Relaxed point defects in La2CuLiO2Se2 (P-4m2)

Each is one defect in a periodic cell, named by the atoms that it adds and removes. Nearby atoms may have rearranged, and its site needn't be the most stable one. Unless it was free, the lattice is the bulk crystal's, which may come from another functional.

One O vacancy (Cu8La16Li8O15Se16, charge +2), relaxed in r2SCAN:
63
Lattice="-8.1514 -8.1514 0 8.1514 -8.1514 0 0 -8.1514 8.8744" pbc="T T T"
O 0.002 -12.212 0.04
O 0.001 -4.089 0.038
La -4.076 -10.175 1.208
La 0.002 -10.151 1.245
La 4.08 -10.174 1.21
La -4.077 -6.124 1.208
La 0.002 -6.148 1.244
La 4.082 -6.126 1.209
La 0.004 -14.079 1.369
La 0.003 -2.225 1.372
Se -1.982 -16.301 2.911
Se 1.988 -16.301 2.912
Se -6.116 -12.249 2.973
Se -2.033 -12.202 2.971
Se 2.035 -12.204 2.972
Se 6.118 -12.25 2.971
Se 2.063 -8.151 2.96
Se -2.059 -8.149 2.956
Cu -2.013 -18.334 4.409
Cu 2.017 -18.338 4.416
Li -4.024 -16.302 4.39
Li 0.005 -16.301 4.448
Cu -2.013 -14.269 4.41
Cu 2.017 -14.269 4.415
Li -4.071 -12.227 4.433
Li 4.079 -12.226 4.432
Li -4.119 -8.15 4.389
Li 0.002 -8.151 4.416
Li 0.005 -12.179 4.474
Cu -2.032 -10.163 4.463
Cu 2.032 -10.165 4.466
Cu -2.033 -6.138 4.464
Cu 2.03 -6.136 4.467
Li 0.004 -4.121 4.474
Se 0.002 -18.361 5.901
Se -4.052 -14.269 5.886
Se 4.056 -14.268 5.886
Se 0.001 -14.241 5.902
Se -4.095 -10.184 5.886
Se 4.099 -10.184 5.886
Se 0 -10.137 5.946
Se 0 -6.164 5.945
La -5.92 -16.301 7.502
La 5.935 -16.303 7.504
La -1.996 -16.301 7.627
La 2.01 -16.301 7.627
La -2.017 -20.382 7.662
La 2.031 -20.379 7.663
La -2.017 -12.224 7.661
La 2.031 -12.222 7.662
O -4.061 -16.301 8.827
O 4.067 -16.302 8.828
O -2.038 -18.343 8.872
O 2.045 -18.342 8.873
O 0.004 -16.301 8.869
O -6.226 -14.378 8.87
O 6.233 -14.381 8.872
O -2.038 -14.26 8.872
O 2.046 -14.26 8.873
O -4.073 -12.225 8.871
O 4.078 -12.226 8.871
O -1.917 -10.07 8.873
O 1.926 -10.076 8.871

One O vacancy (Cu8La16Li8O15Se16, charge +1, atomic moments summing to 0.4 μB), relaxed in r2SCAN:
63
Lattice="-8.1514 -8.1514 0 8.1514 -8.1514 0 0 -8.1514 8.8744" pbc="T T T"
O -1.978 -14.321 -0.001
O 0.001 -12.222 0.018
O 0.001 -4.079 0.018
O -1.978 -1.981 0
La -4.078 -10.183 1.214
La 0.002 -10.171 1.235
La 4.079 -10.184 1.215
La -4.077 -6.117 1.214
La 0.002 -6.13 1.234
La 4.079 -6.117 1.214
La 0.001 -14.164 1.296
La 0.001 -2.137 1.297
Se -2.003 -16.301 2.92
Se 2.007 -16.301 2.928
Se -6.116 -12.237 2.966
Se -2.031 -12.215 2.966
Se 2.036 -12.215 2.966
Se 6.121 -12.237 2.966
Se -2.045 -8.15 2.96
Se 2.052 -8.149 2.961
Cu -2.02 -18.334 4.413
Cu 2.027 -18.336 4.427
Li -4.041 -16.301 4.406
Li 0.003 -16.302 4.438
Cu -2.02 -14.27 4.413
Cu 2.028 -14.269 4.427
Li -4.074 -12.229 4.431
Li 4.078 -12.223 4.431
Li -4.097 -8.15 4.408
Li 0.004 -8.15 4.426
Cu -6.118 -14.279 4.46
Li 0.005 -12.198 4.456
Cu -2.03 -10.173 4.455
Cu 2.034 -10.172 4.459
Cu -2.029 -6.127 4.455
Li 0.005 -4.103 4.456
Se 0.002 -18.35 5.898
Se -4.059 -14.272 5.891
Se 0.002 -14.253 5.899
Se 4.072 -14.263 5.891
Se -4.08 -10.19 5.891
Se 0.002 -10.156 5.934
Se 4.092 -10.178 5.891
Se 0.003 -6.145 5.935
La -6.015 -16.302 7.578
La -2.015 -16.302 7.639
La 2.024 -16.302 7.637
La 6.017 -16.303 7.577
La -2.027 -20.38 7.657
La 2.037 -20.381 7.657
La -2.027 -12.224 7.657
La 2.038 -12.223 7.656
O -4.071 -16.301 8.849
O 4.074 -16.302 8.846
O -2.036 -18.341 8.873
O 2.042 -18.34 8.872
O 0.002 -16.302 8.871
O -6.168 -14.319 8.87
O -2.036 -14.263 8.873
O 2.041 -14.264 8.871
O -4.074 -12.226 8.869
O 4.077 -12.226 8.87
O 1.984 -10.133 8.87

One Se vacancy (Cu8La16Li8O16Se15, charge +2), loosely relaxed in r2SCAN:
63
Lattice="-8.1514 -8.1514 0 8.1514 -8.1514 0 0 -8.1514 8.8744" pbc="T T T"
O 0 -16.307 0.013
O -4.068 -12.219 0.021
O -0.002 -12.224 0.011
O 4.069 -12.216 0.019
O -6.11 -10.18 0.031
O -2.048 -10.191 0.035
O 2.049 -10.193 0.034
O 6.107 -10.184 0.031
O -4.082 -8.161 0.022
O 4.082 -8.159 0.022
O -6.109 -6.116 0.005
O 6.109 -6.116 0.007
La -0.002 -14.263 1.221
La 0.004 -10.173 1.214
La -4.056 -6.108 1.197
La 0 -6.103 1.187
La 4.049 -6.11 1.205
La -0.003 -2.058 1.217
La -4.084 -10.194 1.268
La 4.082 -10.193 1.266
Se -2.035 -16.302 3
Se 2.026 -16.289 3.001
Se -6.125 -12.22 2.968
Se -2.034 -12.228 3.001
Se 2.025 -12.238 3.002
Se 6.118 -12.223 2.968
Se -2.033 -8.156 2.967
Se 2.026 -8.159 2.968
Cu -2.435 -14.265 4.171
Cu 2.431 -14.264 4.179
Li -0.002 -16.436 4.331
Li -0.002 -12.095 4.332
Li -0.001 -20.363 4.448
Cu 6.108 -14.265 4.435
Cu 2.036 -6.113 4.436
Li -4.116 -12.19 4.459
Li 4.113 -12.194 4.46
Cu -6.108 -10.204 4.46
Cu -2.051 -10.167 4.466
Cu 2.043 -10.173 4.462
Cu 6.1 -10.211 4.464
Li -4.038 -8.184 4.46
Li -0.001 -8.166 4.451
Li 4.036 -8.187 4.46
Se 0 -18.269 5.917
Se -4.041 -14.264 5.925
Se 4.041 -14.265 5.929
Se -0.001 -10.262 5.918
Se -4.081 -10.188 5.925
Se 4.071 -10.19 5.924
Se -0.001 -6.112 5.907
La -2.021 -20.383 7.672
La 2.026 -20.384 7.676
La -2.091 -16.359 7.679
La 2.097 -16.362 7.681
La -6.125 -16.296 7.667
La 6.133 -16.3 7.67
La -2.094 -12.167 7.686
La 2.099 -12.168 7.689
O 0 -16.286 8.809
O -2.023 -14.265 8.805
O 2.026 -14.267 8.801
O -0.001 -12.237 8.801

One Se vacancy (Cu8La16Li8O16Se15, charge -2), loosely relaxed in r2SCAN:
63
Lattice="-8.1514 -8.1514 0 8.1514 -8.1514 0 0 -8.1514 8.8744" pbc="T T T"
O -2.016 -14.264 0.026
O 2.009 -14.263 0.027
O 2.062 -6.113 0.001
La -4.077 -10.186 1.196
La 0.003 -10.177 1.184
La 4.076 -10.191 1.199
La -4.101 -6.114 1.214
La 0.002 -6.115 1.181
La 4.099 -6.115 1.225
La 0.001 -2.045 1.179
La 0 -14.266 1.275
Se -2.041 -16.349 2.896
Se 2.035 -16.314 2.923
Se -6.128 -12.224 2.93
Se -2.042 -12.185 2.901
Se 2.035 -12.211 2.92
Se 6.122 -12.234 2.927
Se 2.024 -8.152 2.929
Se -2.029 -8.145 2.928
Li -0.001 -20.358 4.423
Cu 2.022 -18.304 4.398
Li -4.033 -16.25 4.416
Li 4.043 -16.245 4.42
Li -4.036 -12.279 4.418
Li 4.042 -12.284 4.42
Cu -2.03 -10.212 4.404
Cu 2.024 -10.223 4.398
Cu 6.122 -10.168 4.402
Li 0 -8.171 4.422
Cu -1.984 -6.113 4.378
Cu 1.975 -6.112 4.37
Li -0.022 -16 4.571
Li -0.015 -12.529 4.57
Cu -1.859 -14.259 5.057
Cu 1.817 -14.27 5.11
Se -0.001 -18.296 5.87
Se -4.297 -14.265 5.933
Se 4.29 -14.264 5.937
Se -4.078 -10.187 5.858
Se -0.001 -10.234 5.868
Se 4.074 -10.19 5.857
Se -0.001 -6.112 5.886
La -2.025 -20.383 7.644
La 2.027 -20.384 7.642
La -6.125 -16.297 7.647
La -2.053 -16.259 7.591
La 2.066 -16.262 7.597
La 6.133 -16.299 7.648
La -2.051 -12.268 7.589
La 2.066 -12.266 7.597
O -2.037 -18.318 8.825
O 2.038 -18.327 8.832
O -4.085 -16.289 8.849
O 0 -16.261 8.795
O 0.001 -12.268 8.798
O -4.086 -12.239 8.849
O -2.039 -10.213 8.825
O 2.038 -10.203 8.833
O -0.002 -20.378 8.868
O 4.089 -16.297 8.857
O -2.049 -14.263 8.866
O 4.088 -12.234 8.859
O 0.001 -8.149 8.869

One Se vacancy (Cu8La16Li8O16Se15, charge +1, atomic moments summing to 0.3 μB), loosely relaxed in r2SCAN:
63
Lattice="-8.1514 -8.1514 0 8.1514 -8.1514 0 0 -8.1514 8.8744" pbc="T T T"
O -4.073 -12.224 0.008
O -0.004 -12.22 0
O 4.077 -12.218 0.01
O -6.111 -10.187 0.019
O -2.043 -10.185 0.018
O 2.043 -10.186 0.02
O 6.109 -10.189 0.019
O -4.073 -8.16 0.014
O 4.077 -8.154 0.011
O 6.111 -6.117 0.003
O -0.001 -0.007 0.005
La 0.003 -14.26 1.223
La -4.079 -10.196 1.247
La 0.002 -10.18 1.221
La 4.077 -10.193 1.249
La -4.068 -6.109 1.205
La 0 -6.105 1.19
La 4.058 -6.108 1.212
La 0 -2.057 1.224
Se -2.026 -16.304 2.984
Se 2.02 -16.288 2.982
Se -6.123 -12.219 2.969
Se -2.025 -12.223 2.985
Se 2.019 -12.24 2.982
Se 6.115 -12.225 2.969
Se -2.035 -8.153 2.967
Se 2.029 -8.158 2.968
Cu -2.271 -14.264 4.257
Cu 2.258 -14.264 4.274
Li -0.001 -20.359 4.447
Cu 2.028 -18.33 4.447
Li -4.096 -12.205 4.443
Li 4.092 -12.212 4.443
Cu 2.028 -10.198 4.447
Li -4.059 -8.165 4.443
Li 0 -8.17 4.449
Li 4.056 -8.172 4.444
Cu -2.038 -6.113 4.437
Cu 2.033 -6.113 4.433
Cu -2.036 -18.34 4.454
Li -0.002 -16.201 4.46
Li -0.002 -12.329 4.46
Cu -2.036 -10.188 4.455
Se -0.001 -18.272 5.902
Se -4.048 -14.264 5.907
Se 4.049 -14.264 5.912
Se 0 -10.257 5.903
Se -4.081 -10.186 5.907
Se 4.071 -10.19 5.907
Se 0.001 -6.112 5.908
La -2.034 -20.378 7.664
La 2.037 -20.373 7.67
La -6.112 -16.306 7.664
La -2.068 -16.331 7.659
La 2.071 -16.335 7.663
La 6.121 -16.307 7.66
La -2.068 -12.197 7.667
La 2.074 -12.194 7.673
O -0.003 -16.29 8.827
O -2.028 -14.266 8.829
O 2.031 -14.267 8.824
O -0.002 -12.238 8.82
O -6.109 -14.266 8.869

One Se vacancy (Cu8La16Li8O16Se15, charge -1, atomic moments summing to 0.5 μB), relaxed in r2SCAN:
63
Lattice="-8.1514 -8.1514 0 8.1514 -8.1514 0 0 -8.1514 8.8744" pbc="T T T"
O 0.001 -16.307 0.008
O -2.027 -14.264 0.022
O 2.026 -14.264 0.017
O 0 -12.223 0.008
La -4.073 -10.189 1.213
La -0.002 -10.173 1.199
La 4.079 -10.188 1.213
La -4.08 -6.113 1.216
La 0 -6.113 1.183
La 4.079 -6.113 1.22
La -0.002 -2.055 1.199
La 0 -14.265 1.276
Se -6.13 -12.226 2.943
Se 6.125 -12.236 2.944
Se -2.027 -8.142 2.944
Se 2.022 -8.149 2.943
Se -2.044 -16.3 2.958
Se 2.035 -16.268 2.97
Se 2.035 -12.26 2.971
Se -2.043 -12.229 2.959
Li 0 -20.364 4.432
Cu 2.023 -18.308 4.401
Li -4.064 -16.275 4.424
Li 4.066 -16.267 4.425
Li -4.064 -12.252 4.423
Li 4.066 -12.262 4.425
Cu -2.031 -10.205 4.414
Cu 2.023 -10.219 4.402
Cu 6.121 -10.173 4.413
Li 0 -8.165 4.432
Cu -2.019 -6.113 4.429
Cu 2.011 -6.113 4.419
Li -0.013 -16.089 4.534
Li -0.012 -12.439 4.534
Cu -1.853 -14.262 4.785
Cu 1.835 -14.264 4.787
Se -0.001 -18.298 5.88
Se -4.168 -14.264 5.91
Se 4.164 -14.264 5.919
Se -4.082 -10.184 5.869
Se -0.001 -10.231 5.88
Se 4.069 -10.192 5.869
Se 0 -6.113 5.9
La -2.027 -20.385 7.649
La 2.033 -20.384 7.646
La -6.118 -16.296 7.647
La -2.06 -16.286 7.603
La 2.07 -16.292 7.607
La -2.06 -12.244 7.602
La 2.069 -12.237 7.606
La 6.125 -16.297 7.651
O -2.038 -18.33 8.849
O -0.001 -16.272 8.795
O -2.037 -14.265 8.837
O 2.045 -14.264 8.839
O -0.001 -12.258 8.793
O -2.038 -10.2 8.849
O 2.037 -18.337 8.857
O -4.083 -16.3 8.864
O 4.085 -16.301 8.864
O -4.083 -12.23 8.864
O 4.084 -12.228 8.864
O 2.037 -10.192 8.856

One Li vacancy (Cu8La16Li7O16Se16, charge -1), loosely relaxed in r2SCAN:
63
Lattice="-8.1514 -8.1514 0 8.1514 -8.1514 0 0 -8.1514 8.8744" pbc="T T T"
O 0.005 -16.299 0.008
O -2.029 -14.27 0.009
O 2.035 -14.267 0.004
O -0.003 -12.236 0.026
O -6.118 -10.178 0.006
O 6.118 -10.181 0.005
O 0.002 -4.06 0.025
La -4.081 -10.178 1.222
La 0.007 -10.188 1.22
La 4.08 -10.181 1.217
La -4.081 -6.122 1.218
La -0.003 -6.111 1.217
La 4.079 -6.111 1.212
La 0.004 -14.286 1.271
La -0.004 -2.011 1.269
Se -2.072 -16.298 2.938
Se 2.067 -16.3 2.936
Se -6.119 -12.225 2.967
Se -2.039 -12.221 2.967
Se 2.035 -12.22 2.968
Se 6.113 -12.224 2.967
Se -2.026 -8.148 2.961
Se 2.025 -8.147 2.961
Cu -1.987 -18.282 4.44
Cu 1.98 -18.28 4.441
Cu -6.115 -14.259 4.442
Cu -1.987 -14.316 4.442
Cu 1.981 -14.318 4.442
Cu 6.111 -14.26 4.441
Li -4.076 -12.224 4.432
Li 4.076 -12.222 4.433
Cu -2.041 -10.187 4.442
Cu 2.036 -10.187 4.441
Li -4.088 -8.147 4.413
Li 0.001 -8.148 4.436
Li 4.088 -8.146 4.417
Li 0 -20.363 4.454
Li 0 -12.237 4.453
Se -0.004 -18.369 5.927
Se -4.077 -14.261 5.896
Se 4.074 -14.262 5.891
Se -0.001 -14.231 5.927
Se -4.078 -10.183 5.891
Se -0.002 -10.174 5.904
Se 4.073 -10.183 5.894
Se -0.002 -6.123 5.905
La -2.003 -16.292 7.606
La 2.007 -16.302 7.611
La -2.026 -20.379 7.66
La 2.028 -20.373 7.66
La -6.107 -16.297 7.653
La 6.123 -16.301 7.657
La -2.023 -12.227 7.663
La 2.035 -12.226 7.66
O -4.06 -16.303 8.846
O 4.063 -16.299 8.845
O -4.076 -20.37 8.871
O -2.031 -18.332 8.869
O 2.038 -18.336 8.871
O -0.003 -16.302 8.872
O -2.035 -14.265 8.872
O 2.033 -14.267 8.87
O -4.078 -12.226 8.871

One La vacancy (Cu8La15Li8O16Se16, charge -3), loosely relaxed in r2SCAN:
63
Lattice="-8.1514 -8.1514 0 8.1514 -8.1514 0 0 -8.1514 8.8744" pbc="T T T"
O -4.101 -12.203 0.025
O 4.101 -12.206 0.025
O -6.094 -10.215 0.035
O -2.055 -10.162 0.033
O 2.057 -10.163 0.036
O 6.097 -10.216 0.033
O -4.05 -8.171 0.027
O 4.052 -8.174 0.025
O 0.001 -8.15 0.02
O -2.034 -6.113 0.019
O 2.038 -6.113 0.019
O 0.001 -4.075 0.018
La 0 -10.27 1.229
La -4.157 -6.111 1.218
La 0 -6.111 1.23
La 4.166 -6.113 1.21
La 0 -1.957 1.229
La -4.076 -10.188 1.251
La 4.075 -10.19 1.25
Se -2.082 -16.326 2.953
Se 2.082 -16.329 2.955
Se -6.126 -12.24 2.987
Se -2.081 -12.205 2.952
Se 2.082 -12.201 2.954
Se 6.122 -12.239 2.991
Se -2.028 -8.138 2.991
Se 2.024 -8.137 2.986
Li 0.001 -16.24 4.331
Li 0.001 -12.29 4.33
Cu -2.06 -14.264 4.406
Cu 2.056 -14.268 4.404
Li -4.075 -12.216 4.442
Li 4.075 -12.211 4.446
Cu -6.093 -10.163 4.43
Cu -2.06 -10.218 4.425
Cu 2.057 -10.217 4.428
Cu 6.09 -10.16 4.427
Li -4.076 -8.168 4.446
Li 4.075 -8.163 4.442
Li 0.002 -20.356 4.454
Cu -6.104 -14.264 4.458
Cu 6.102 -14.263 4.468
Li 0.002 -8.174 4.455
Se -0.001 -18.288 5.859
Se -4.043 -14.265 5.883
Se 0 -14.265 5.879
Se 4.039 -14.266 5.884
Se -4.077 -10.198 5.934
Se -0.001 -10.243 5.859
Se 4.073 -10.18 5.934
Se 0.002 -6.113 5.888
La -1.996 -20.416 7.7
La 1.999 -20.42 7.706
La -6.152 -16.263 7.703
La -2.041 -16.311 7.685
La 2.052 -16.315 7.686
La 6.159 -16.264 7.703
La -2.043 -12.218 7.683
La 2.051 -12.215 7.685
O 0 -20.186 8.73
O -5.927 -14.266 8.724
O 5.933 -14.265 8.712
O 0.003 -8.346 8.728

One Cu vacancy (Cu7La16Li8O16Se16, charge -1), loosely relaxed in r2SCAN:
63
Lattice="-8.1514 -8.1514 0 8.1514 -8.1514 0 0 -8.1514 8.8744" pbc="T T T"
O -2.012 -14.265 0.04
O -4.078 -12.227 0.007
O -2.036 -10.185 0
O 0.005 -8.142 0.009
O 4.072 -8.141 0.002
O -2.058 -6.108 0.043
O 2.04 -6.112 0.015
O 0.005 -4.083 0.003
La 0.025 -14.261 1.237
La -4.094 -10.177 1.216
La 0.024 -10.191 1.211
La 4.061 -10.194 1.214
La -4.098 -6.116 1.237
La -0.009 -6.115 1.233
La 4.088 -6.106 1.229
La 0.014 -2.03 1.21
Se 2.035 -16.368 2.883
Se 2.038 -12.159 2.882
Se -2.027 -16.295 2.97
Se -6.114 -12.247 2.96
Se -2.026 -12.227 2.968
Se 6.101 -12.227 2.97
Se -2.048 -8.147 2.97
Se 2.039 -8.127 2.961
Li -4.071 -16.301 4.432
Li 0.075 -16.227 4.434
Li 4.005 -16.229 4.43
Cu -6.114 -14.263 4.437
Li 0.076 -12.297 4.431
Li 4.006 -12.297 4.433
Li -4.071 -12.224 4.431
Cu -6.115 -10.173 4.415
Cu -2.039 -10.186 4.438
Cu 2.036 -10.202 4.414
Cu 6.112 -10.186 4.438
Li 0 -8.15 4.432
Li -0.001 -4.074 4.431
Cu -2.023 -14.26 4.459
Cu 6.099 -14.262 4.462
Se 0.002 -18.331 5.884
Se -4.094 -14.261 5.902
Se -4.08 -10.176 5.885
Se 0.004 -10.197 5.884
Se 4.074 -10.196 5.885
Se 0.022 -6.112 5.902
Se -0.063 -14.26 5.979
Se 4.14 -14.265 5.981
La 2.036 -20.369 7.643
La -6.108 -16.311 7.641
La 2.034 -16.282 7.635
La 2.047 -12.245 7.635
La -2.042 -20.391 7.654
La -2.02 -16.281 7.657
La 6.12 -16.292 7.656
La -2.029 -12.239 7.653
O 2.043 -18.318 8.825
O 2.038 -10.209 8.827
O 0.003 -20.381 8.863
O -8.14 -16.293 8.864
O -4.078 -16.297 8.859
O -6.11 -14.264 8.857
O -4.083 -12.232 8.862
O -2.038 -10.19 8.873

One interstitial O atom (Cu8La16Li8O17Se16, charge -2), loosely relaxed in r2SCAN:
65
Lattice="-8.1514 -8.1514 0 8.1514 -8.1514 0 0 -8.1514 8.8744" pbc="T T T"
O 4.066 -12.226 0.004
O -4.083 -8.172 0.004
O -0.005 -8.165 0.05
O -0.005 -4.073 0.048
O -2.088 -6.124 0.116
La -4.07 -10.245 1.19
La 0.018 -10.202 1.232
La 4.086 -10.151 1.193
La -0.003 -6.118 1.241
La 4.08 -6.122 1.188
La 0.018 -2.032 1.232
La 0.015 -14.277 1.272
La -4.12 -6.126 1.251
Se 2.213 -16.626 2.855
Se 2.213 -11.923 2.857
Se -2.115 -16.329 2.96
Se -6.123 -12.287 2.968
Se -2.114 -12.222 2.957
Se 6.144 -12.224 2.978
Se -2.011 -8.174 2.978
Se 2.027 -8.107 2.972
O 0.477 -14.273 3.394
Li 0.109 -15.883 4.232
Cu 2.234 -14.264 4.22
Li 0.1 -12.664 4.234
Cu -2.02 -18.321 4.448
Li -4.095 -12.248 4.445
Li 4.098 -12.151 4.414
Cu -2.021 -10.228 4.446
Li -4.059 -8.244 4.414
Li 4.057 -8.149 4.447
Cu -2.047 -6.124 4.417
Li 0.009 -20.371 4.452
Cu -2.101 -14.278 4.517
Cu -6.093 -10.269 4.499
Cu 2.059 -10.125 4.501
Li 0.006 -8.178 4.452
Cu 2.002 -6.122 4.452
Se 3.99 -14.273 5.79
Se 0.01 -18.31 5.877
Se -4.141 -14.273 5.933
Se -4.049 -10.226 5.94
Se 0.008 -10.24 5.877
Se 4.104 -10.171 5.941
Se -0.037 -6.123 5.91
Se -0.215 -14.274 6.237
La -2.015 -20.382 7.642
La 1.999 -16.302 7.631
La 6.138 -16.323 7.642
La 2 -12.25 7.63
La 2.038 -20.38 7.666
La -6.107 -16.323 7.67
La -2.046 -16.302 7.692
La -2.045 -12.251 7.691
O 2.034 -18.313 8.825
O 4.064 -16.282 8.809
O 6.065 -14.276 8.8
O 4.063 -12.267 8.808
O 2.032 -10.239 8.823
O 0.005 -8.198 8.844
O 0.002 -20.347 8.852
O -2.021 -18.368 8.87
O -6.086 -14.275 8.853
O 2.027 -14.275 8.871
O -2.021 -10.185 8.868

One interstitial O atom (Cu8La16Li8O17Se16, charge -1, atomic moments summing to 0.9 μB), loosely relaxed in r2SCAN:
65
Lattice="-8.1514 -8.1514 0 8.1514 -8.1514 0 0 -8.1514 8.8744" pbc="T T T"
O 2.042 -6.122 0.033
O -0.002 -8.179 0.064
O -2.069 -6.122 0.105
O -0.001 -4.064 0.069
La 0 -14.275 1.212
La -4.069 -10.217 1.197
La 0.001 -10.208 1.23
La 4.081 -10.183 1.197
La -4.093 -6.121 1.222
La 0.001 -6.122 1.244
La 4.079 -6.12 1.201
La 0.002 -2.033 1.232
Se 2.173 -16.477 2.897
Se -2.122 -16.387 2.929
Se -2.119 -12.16 2.927
Se 2.173 -12.07 2.897
Se -6.116 -12.256 2.978
Se 6.137 -12.238 2.986
Se -2.016 -8.165 2.983
Se 2.035 -8.139 2.978
O 0.14 -14.273 3.502
Cu 2.057 -14.274 4.075
Li 0.071 -16.034 4.312
Cu -1.789 -14.273 4.335
Li 0.072 -12.514 4.314
Cu 6.085 -14.277 4.449
Li -4.074 -12.219 4.434
Li 4.106 -12.177 4.431
Li -4.045 -8.222 4.431
Li 0.009 -8.177 4.448
Li 4.076 -8.178 4.437
Li 0.01 -20.373 4.45
Cu -2.027 -18.343 4.454
Cu -6.092 -14.273 4.468
Cu -6.092 -10.234 4.47
Cu -2.026 -10.206 4.453
Cu 2.058 -10.163 4.471
Se -4.003 -14.273 5.842
Se 3.936 -14.277 5.777
Se 0.015 -18.297 5.867
Se -4.06 -10.212 5.934
Se 0.013 -10.247 5.869
Se 4.094 -10.187 5.936
Se -0.013 -6.126 5.9
Se -0.124 -14.277 6.299
La -2.028 -20.383 7.64
La 6.122 -16.318 7.639
La 2.039 -20.377 7.653
La -6.108 -16.325 7.654
La -2.029 -16.297 7.69
La 2.013 -16.302 7.669
La -2.021 -12.251 7.687
La 2.008 -12.245 7.667
O -0.001 -20.355 8.842
O 4.072 -16.295 8.837
O -6.085 -14.275 8.828
O 6.079 -14.275 8.818
O 4.07 -12.251 8.831
O 0 -8.193 8.838
O -2.029 -18.363 8.864
O 2.036 -18.338 8.858
O -4.08 -16.317 8.864
O -4.078 -12.231 8.856
O -2.029 -10.186 8.865
O 2.037 -10.211 8.86

One interstitial Se atom (Cu8La16Li8O16Se17, charge -2), loosely relaxed in r2SCAN:
65
Lattice="-8.1514 -8.1514 0 8.1514 -8.1514 0 0 -8.1514 8.8744" pbc="T T T"
O -0.042 -8.134 0.001
O 4.07 -8.134 0
O -2.075 -6.123 0.031
O 2.016 -6.124 0.064
La -4.132 -6.128 1.146
La -0.004 -14.277 1.154
La -4.086 -10.243 1.159
La -0.039 -10.164 1.166
La 4.067 -10.16 1.161
La -0.041 -6.123 1.247
La 4.076 -6.123 1.23
La -0.04 -2.088 1.164
Se 2.015 -11.454 2.714
Se -6.133 -8.911 2.694
Se -2.003 -12.236 2.948
Se -1.998 -16.309 2.95
Se -6.135 -12.356 2.986
Se 6.03 -12.238 2.955
Se -2.122 -8.156 2.954
Se 2.016 -8.024 2.991
Se 2.01 -14.253 3.425
Li 0.282 -16.185 4.319
Li 3.764 -16.192 4.324
Li 3.768 -12.352 4.32
Li 0.265 -12.347 4.319
Cu -2.045 -14.274 4.374
Li -4.061 -12.237 4.404
Li 8.097 -12.237 4.403
Cu -2.062 -10.193 4.409
Cu 6.093 -10.202 4.412
Li -0.057 -8.152 4.404
Li 4.093 -8.157 4.403
Cu -2.083 -6.121 4.392
Cu -6.141 -14.265 4.495
Cu -6.137 -10.383 4.573
Cu 2.014 -9.989 4.594
Cu 2.012 -14.3 5.593
Se -0.045 -18.337 5.887
Se -4.062 -14.274 5.889
Se -4.069 -10.185 5.884
Se -0.052 -10.206 5.887
Se 4.087 -10.212 5.886
Se -0.053 -6.118 5.89
Se -0.258 -14.27 6.102
Se 4.278 -14.274 6.115
La -2.039 -20.389 7.619
La 2.016 -20.363 7.585
La -6.135 -16.34 7.585
La -2.072 -16.299 7.621
La 6.112 -16.312 7.622
La -2.075 -12.25 7.626
La 2.016 -16.304 7.686
La 2.014 -12.251 7.684
O 2.012 -18.323 8.732
O 2.011 -10.233 8.729
O -0.011 -20.382 8.813
O -2.058 -18.342 8.797
O -4.11 -16.324 8.814
O -6.142 -14.275 8.783
O -4.114 -12.229 8.817
O -2.059 -10.209 8.798
O -0.011 -8.169 8.813
O 6.117 -14.274 8.87
O -0.042 -12.267 8.873
O 4.07 -12.266 8.871

One interstitial Se atom (Cu8La16Li8O16Se17, charge -1, atomic moments summing to 0.6 μB), relaxed in r2SCAN:
65
Lattice="-8.1514 -8.1514 0 8.1514 -8.1514 0 0 -8.1514 8.8744" pbc="T T T"
O -0.03 -8.144 -0.001
O 2.016 -6.122 0.045
La -0.038 -14.277 1.101
La -4.097 -6.125 1.091
La -4.085 -10.225 1.174
La -0.04 -10.173 1.175
La 4.068 -10.172 1.173
La -0.034 -6.121 1.236
La 4.067 -6.123 1.222
La -0.038 -2.072 1.177
Se 2.015 -11.532 2.84
Se -6.137 -8.84 2.832
Se -2.014 -16.312 2.935
Se -2.016 -12.238 2.935
Se 6.046 -12.236 2.944
Se -2.105 -8.156 2.943
Se -6.135 -12.329 2.984
Se 2.017 -8.062 2.985
Se 2.012 -14.255 3.253
Li 0.132 -16.252 4.36
Li 3.902 -16.252 4.362
Cu -2.062 -14.275 4.365
Li 0.13 -12.292 4.359
Li 3.902 -12.295 4.361
Li -4.059 -12.243 4.405
Li 8.096 -12.242 4.406
Cu -2.062 -10.195 4.399
Cu 6.091 -10.201 4.403
Li -0.057 -8.15 4.405
Li 4.094 -8.155 4.405
Cu -2.063 -6.121 4.383
Cu 2.014 -6.12 4.469
Cu -6.138 -10.411 4.623
Cu 2.013 -9.972 4.638
Cu 2.014 -14.281 5.474
Se -0.061 -18.348 5.904
Se -4.062 -14.276 5.884
Se -4.055 -10.2 5.903
Se -0.066 -10.195 5.904
Se 4.097 -10.197 5.906
Se -0.051 -6.12 5.884
Se -0.22 -14.273 6.053
Se 4.244 -14.274 6.065
La -2.053 -20.379 7.614
La 2.016 -20.368 7.582
La -6.135 -16.333 7.582
La -2.058 -16.31 7.62
La 6.099 -16.322 7.614
La -2.058 -12.238 7.622
La 2.016 -16.311 7.69
La 2.016 -12.238 7.689
O -0.018 -20.374 8.812
O -2.059 -18.342 8.82
O 2.013 -18.332 8.779
O -4.106 -16.329 8.812
O -6.142 -14.275 8.758
O 6.085 -14.275 8.833
O -4.107 -12.22 8.814
O -2.058 -10.206 8.821
O 2.013 -10.218 8.78
O -0.018 -8.176 8.81
O 4.059 -16.298 8.873
O -2.044 -14.273 8.87
O -0.029 -12.251 8.873
O 4.059 -12.25 8.873
